Crystal record: Y6InBiC2 (Fm-3m)

This crystal was built from Y3InO (Pm-3m; itself a constructed crystal) by replacing 50% of the In by Bi in an ordered pattern, then replacing O by C.

Method
We optimised the atoms and lattice with plane-wave r2SCAN in our DFT code, keeping the symmetry. For comparison we relaxed it with the hybrid HSE06 (our DFT code), PBEsol (our DFT code) and the machine-learned potential MACE-MPA-0.

Computing times, on virtual CPUs of a shared AMD EPYC server
Method | k-points | One run
r2SCAN (our DFT code) | 6×6×6 | 29 s on 1 CPU
PBEsol (our DFT code) | 6×6×6 | 19 s on 1 CPU
SCAN (VASP) | 6×6×6 | not given
HSE06 (our DFT code) | 6×6×6 | 34 s on 8 CPUs
HSE12 (our DFT code) | 6×6×6 | 39 s on 8 CPUs
MACE-MPA-0 | n/a | under 1 s on 1 CPU
One run is the wall time to compute the 10-atom cell from scratch, at fixed geometry with those k-points, plus any analysis of its bands, orbitals and charges, which differs between methods.

The formation energy's elemental references include diamond-cubic C. HSE06 tends to make a metal's bands too wide and its moments too large, so a GGA is often nearer to measurement. The density of states is a broadened average over interpolated bands, and can be 20% or more from the value at the Fermi level itself.

Properties
Property | r2SCAN | HSE06 | PBEsol | MACE-MPA-0
Formation energy (eV/atom) | −0.761 | −0.726 | −0.650 | −0.615
Volume per atom (Å³) | 23.66 | 23.53 | 22.89 | 23.50
Bulk modulus (GPa) | n/a | 83 | 85 | 81
Density of states within 0.4 eV of E_F (states/eV per atom) | 0.43 | 0.39 | 0.44 | n/a
Shear modulus (GPa) | n/a | 66 | 63 | 54
Debye temperature from elasticity (K) | n/a | 372 | 364 | 340

It has no band gap in r2SCAN, and the states at the Fermi level are mainly Y d. It has none in HSE06 or HSE12 either.

Stability
At 0 K, r2SCAN finds no imaginary vibration at the zone centre.

Structure
Cubic, Fm-3m (No. 225), with a = 9.818 Å
C 8c (1/4, 1/4, 1/4)
Y 24d (0, 1/4, 1/4)
Bi 4a (0, 0, 0)
In 4b (0, 0, 1/2)